Relaxed structures: LaOI on PtO2

In the stack, the two sheets are strained by up to about 3% to share a cell.

The stack (I12La12O36Pt12), relaxed in r2SCAN+rVV10:
72
Lattice="9.3027 0 0 -3.4077 10.9568 0 0 0 25.2585" pbc="T T F"
O 1.54 0.926 7.012
O 4.638 0.926 7.008
O 7.743 0.924 7.008
O -0.084 3.659 7.007
O 3.013 3.665 7.013
O 6.114 3.665 7.007
O -1.716 6.406 7.005
O 1.394 6.4 7.005
O 4.485 6.404 7.013
O -0.244 9.144 7.005
O 2.866 9.143 7.006
O 5.96 9.143 7.012
Pt 6.201 0.001 7.946
Pt 4.575 2.739 7.949
Pt 7.675 2.739 7.947
Pt -0.152 5.477 7.939
Pt 6.049 5.479 7.948
Pt -1.781 8.218 7.949
Pt 1.322 8.217 7.939
Pt -0.001 0.001 7.951
Pt 3.1 0 7.95
Pt 1.474 2.739 7.954
Pt 2.948 5.478 7.955
Pt 4.421 8.218 7.953
O -0.072 1.814 8.89
O 3.038 1.814 8.893
O 6.136 1.814 8.889
O 1.403 4.554 8.893
O 4.512 4.551 8.893
O 7.614 4.558 8.881
O -0.217 7.29 8.873
O 2.878 7.297 8.89
O 5.983 7.291 8.894
O -1.847 10.032 8.895
O 1.253 10.025 8.882
O 4.35 10.036 8.887
I 4.962 0.177 12.073
I 1.295 1.996 12.072
I 6.919 3.816 12.076
I 3.256 5.648 12.069
I -0.415 7.478 12.092
I 5.227 9.296 12.073
La 7.778 1.083 13.974
La 4.11 2.91 13.977
La 0.442 4.734 13.974
La 6.075 6.561 13.974
La 2.408 8.387 13.975
La -1.263 10.214 13.976
O 0.31 0.17 15.175
O 3.127 1.083 15.169
O 5.945 1.996 15.177
O -0.542 2.909 15.167
O 2.275 3.823 15.176
O 5.092 4.736 15.168
O -1.393 5.647 15.176
O 1.424 6.561 15.167
O 4.24 7.474 15.175
O -2.246 8.387 15.169
O 0.573 9.301 15.176
O 3.388 10.213 15.167
La 4.962 0.17 16.37
La 1.292 1.997 16.37
La 6.927 3.822 16.37
La 3.257 5.648 16.37
La -0.411 7.475 16.369
La 5.223 9.301 16.37
I 7.778 1.083 18.269
I 4.109 2.909 18.27
I 0.44 4.735 18.269
I 6.074 6.561 18.269
I 2.405 8.387 18.269
I -1.264 10.214 18.269
